Trigonal Rb2K2ZnP2 from first principles

Rb2K2ZnP2 was built from Rb2K2CdP2 (R-3m; itself a constructed crystal) by replacing Cd by Zn.

We optimised the atoms and lattice with plane-wave PBEsol in VASP, keeping the symmetry. We then ran the hybrid HSE06 (Quantum ESPRESSO) on the result. For comparison we relaxed it with the machine-learned potential PET-OMat-S and r2SCAN (VASP).

Computing times, on virtual CPUs of a shared Intel Xeon server
Method | k-points | One run
PBEsol (VASP) | 5×5×5 | not given
r2SCAN (VASP) | 5×5×5 | not given
M06-2X (VASP) | 3×3×3 | not given
HSE06 (Quantum ESPRESSO) | 3×3×3 | 18 min on 8 CPUs
PET-OMat-S | n/a | under 1 s on 1 CPU
One run is the wall time to compute the 7-atom cell from scratch, at fixed geometry with those k-points, plus any analysis of its bands, orbitals and charges, which differs between methods.

The formation energy's elemental references include orthorhombic P.

The crystal is trigonal (R-3m). Its primitive cell in extended XYZ format, in Å:
7
Lattice="-5.7524 0 0 2.8762 -4.9817 0 2.8762 1.6606 8.5945" pbc="T T T"
P 0 0 2.201
P 0 -3.321 6.394
K 0 0 5.375
K 0 -3.321 3.22
Rb -2.876 -1.661 1.302
Rb 2.876 -1.661 7.292
Zn 0 0 0

Property | Method and value
Band gap (eV) | PBEsol gives 0.89, HSE06 gives 1.56, r2SCAN gives 1.24
Formation energy (eV/atom) | PBEsol gives −0.358, PET-OMat-S gives −0.391, r2SCAN gives −0.501
Volume per atom (Å³) | PBEsol gives 35.18, PET-OMat-S gives 37.17, r2SCAN gives 36.26
Bulk modulus (GPa) | PBEsol gives 17, PET-OMat-S gives 15
Harmonic-mean electron mass (m_e) | PBEsol gives 0.264, r2SCAN gives 0.291
Shear modulus (GPa) | PBEsol gives 9, PET-OMat-S gives 7
Debye temperature from elasticity (K) | PBEsol gives 186, PET-OMat-S gives 174

In PBEsol the gap is indirect; the valence edge is mainly P p. M06-2X typically makes a semiconductor's gap 2.3 eV too wide. The hybrid M06-2X in the program VASP disagrees on the band gap, giving 2.94 eV.

At 0 K, PBEsol finds no imaginary vibration at the zone centre.